Relaxed structures: Fm-3m Ca(111) on I41/amd HfSiO4(100)

6 cells of Ca(111) on 2 of HfSiO4(100), with [1-21] along [010]; the film is strained by +1.2% and −3.6% in the plane and +0.3% along its normal. The learned potential PET-MAD placed the film on the substrate, for up to three pairs of terminations. DFT then relaxed up to 6 Å on each side of the interface, with the rest of the substrate held and the rest of the film rigid, and the same atoms of each slab alone.

The interface (Ca24Hf24O96Si24), relaxed in r2SCAN+rVV10:
168
Lattice="0 6.557 0 -11.925 0 0 0 0 43.2" pbc="T T F"
O -6.214 0.001 6.596
O -0.252 0.001 6.596
O -7.203 3.277 6.596
O -1.241 3.277 6.596
O -8.563 1.182 7.649
O -2.6 1.182 7.649
O -10.816 2.094 7.647
O -4.853 2.094 7.647
O -10.817 4.462 7.646
O -4.854 4.462 7.646
O -8.564 5.371 7.647
O -2.601 5.371 7.647
Si -5.999 3.277 7.652
Si -0.037 3.277 7.652
Si -7.418 6.555 7.653
Si -1.455 6.555 7.653
Hf -8.875 3.277 7.829
Hf -2.912 3.277 7.829
Hf -10.506 6.556 7.829
Hf -4.543 6.556 7.829
O -6.978 3.279 9.001
O -1.015 3.279 9.001
O -6.438 6.555 9.001
O -0.475 6.555 9.001
O -9.338 3.279 9.848
O -3.375 3.279 9.848
O -10.043 6.555 9.849
O -4.08 6.555 9.849
Hf -5.984 0 11.052
Hf -0.022 0 11.052
O -7.882 1.214 11.064
O -1.919 1.214 11.064
O -11.498 2.063 11.065
O -5.535 2.063 11.065
Si -10.425 3.277 11.061
Hf -7.432 3.279 11.052
Si -4.463 3.277 11.061
Hf -1.469 3.279 11.052
O -11.497 4.492 11.065
O -5.534 4.492 11.065
O -7.881 5.342 11.064
O -1.919 5.342 11.064
Si -8.953 6.556 11.061
Si -2.991 6.556 11.061
O -10.021 0 12.276
O -4.058 0 12.276
O -9.358 3.279 12.276
O -3.395 3.279 12.276
O -6.376 0 13.128
O -0.414 0 13.128
O -7.039 3.279 13.128
O -1.077 3.279 13.128
Hf -10.434 0 14.341
Si -7.453 0 14.341
Hf -4.472 0 14.341
Si -1.491 0 14.341
O -8.53 1.213 14.341
O -2.567 1.213 14.341
O -10.848 2.065 14.341
O -4.886 2.065 14.341
Hf -8.944 3.279 14.341
Si -5.963 3.279 14.341
Hf -2.981 3.279 14.341
Si 0 3.279 14.341
O -10.848 4.492 14.341
O -4.886 4.492 14.341
O -8.53 5.344 14.341
O -2.567 5.344 14.341
O -6.376 0 15.554
O -0.414 0 15.554
O -7.039 3.279 15.554
O -1.077 3.279 15.554
O -10.021 0 16.406
O -4.058 0 16.406
O -9.358 3.279 16.406
O -3.395 3.279 16.406
Si -8.944 0 17.62
Hf -5.963 0 17.62
Si -2.981 0 17.62
Hf 0 0 17.62
O -7.867 1.213 17.62
O -1.904 1.213 17.62
O -11.511 2.065 17.62
O -5.549 2.065 17.62
Si -10.434 3.279 17.62
Hf -7.453 3.279 17.62
Si -4.472 3.279 17.62
Hf -1.491 3.279 17.62
O -11.511 4.492 17.62
O -5.549 4.492 17.62
O -7.867 5.344 17.62
O -1.904 5.344 17.62
O -10.021 0 18.833
O -4.058 0 18.833
O -9.358 3.279 18.833
O -3.395 3.279 18.833
O -6.376 0 19.685
O -0.414 0 19.685
O -7.039 3.279 19.685
O -1.077 3.279 19.685
Hf -10.437 0.003 20.901
Si -1.494 0.003 20.894
O -8.523 1.218 20.901
O -2.575 1.21 20.886
O -10.84 2.068 20.886
O -4.893 2.06 20.901
Si -11.921 3.275 20.893
Hf -8.941 3.282 20.901
Si -5.959 3.28 20.895
Hf -2.979 3.275 20.899
O -10.855 4.496 20.902
O -4.879 4.488 20.888
O -8.537 5.347 20.888
O -2.56 5.339 20.902
Si -7.457 6.555 20.894
Hf -4.474 6.553 20.899
O -0.436 0.024 22.119
O -7.017 3.305 22.119
O -1.054 3.254 22.118
O -6.398 6.53 22.118
O -10.009 0.007 22.976
O -9.369 3.291 22.976
O -3.406 3.267 22.974
O -4.047 6.542 22.974
Si -8.954 0.019 24.201
Hf -5.949 0.001 24.183
O -7.864 1.222 24.201
O -11.476 2.053 24.25
O -5.55 2.051 24.197
Si -10.424 3.296 24.201
Hf -7.465 3.273 24.19
Si -4.46 3.253 24.2
Hf -1.503 3.28 24.183
O -11.511 4.5 24.202
O -1.906 5.331 24.196
Si -2.993 6.534 24.199
Hf -11.913 6.552 24.19
O -1.942 1.222 24.252
O -5.509 4.5 24.252
O -7.903 5.332 24.252
O -4.015 0.005 25.462
O -9.403 3.267 25.463
O -3.438 3.286 25.461
O -9.975 6.543 25.463
Ca -2.684 1.59 26.898
Ca -10.721 1.669 26.907
Ca -8.651 4.948 26.907
Ca -4.765 4.868 26.9
Ca -6.711 1.631 27.364
Ca -0.736 4.91 27.362
Ca -0.745 0.763 30.29
Ca -6.702 4.042 30.291
Ca -8.752 0.708 30.36
Ca -4.655 0.711 30.352
Ca -10.62 3.986 30.36
Ca -2.792 3.989 30.351
Ca -8.692 3.047 33.556
Ca -4.717 3.047 33.556
Ca -0.742 3.047 33.556
Ca -10.68 6.326 33.556
Ca -6.705 6.326 33.556
Ca -2.73 6.326 33.556
Ca -10.68 2.146 36.693
Ca -6.705 2.146 36.693
Ca -2.73 2.146 36.693
Ca -8.693 5.425 36.693
Ca -4.718 5.425 36.693
Ca -0.743 5.425 36.693

The strained slab of Fm-3m Ca(111) alone (Ca24), relaxed in r2SCAN+rVV10:
24
Lattice="0 6.557 0 -11.925 0 0 0 0 23.04" pbc="T T F"
Ca -10.676 1.57 6.788
Ca -6.701 1.574 6.798
Ca -2.729 1.575 6.787
Ca -8.691 4.848 6.789
Ca -4.713 4.854 6.788
Ca -0.739 4.852 6.798
Ca -8.695 0.664 9.92
Ca -4.714 0.666 9.921
Ca -0.743 0.666 9.919
Ca -10.677 3.942 9.92
Ca -6.704 3.944 9.919
Ca -2.732 3.944 9.92
Ca -8.692 2.996 13.116
Ca -4.717 2.996 13.116
Ca -0.742 2.996 13.116
Ca -10.68 6.275 13.116
Ca -6.705 6.275 13.116
Ca -2.73 6.275 13.116
Ca -10.68 2.095 16.253
Ca -6.705 2.095 16.253
Ca -2.73 2.095 16.253
Ca -8.693 5.374 16.253
Ca -4.718 5.374 16.253
Ca -0.743 5.374 16.253
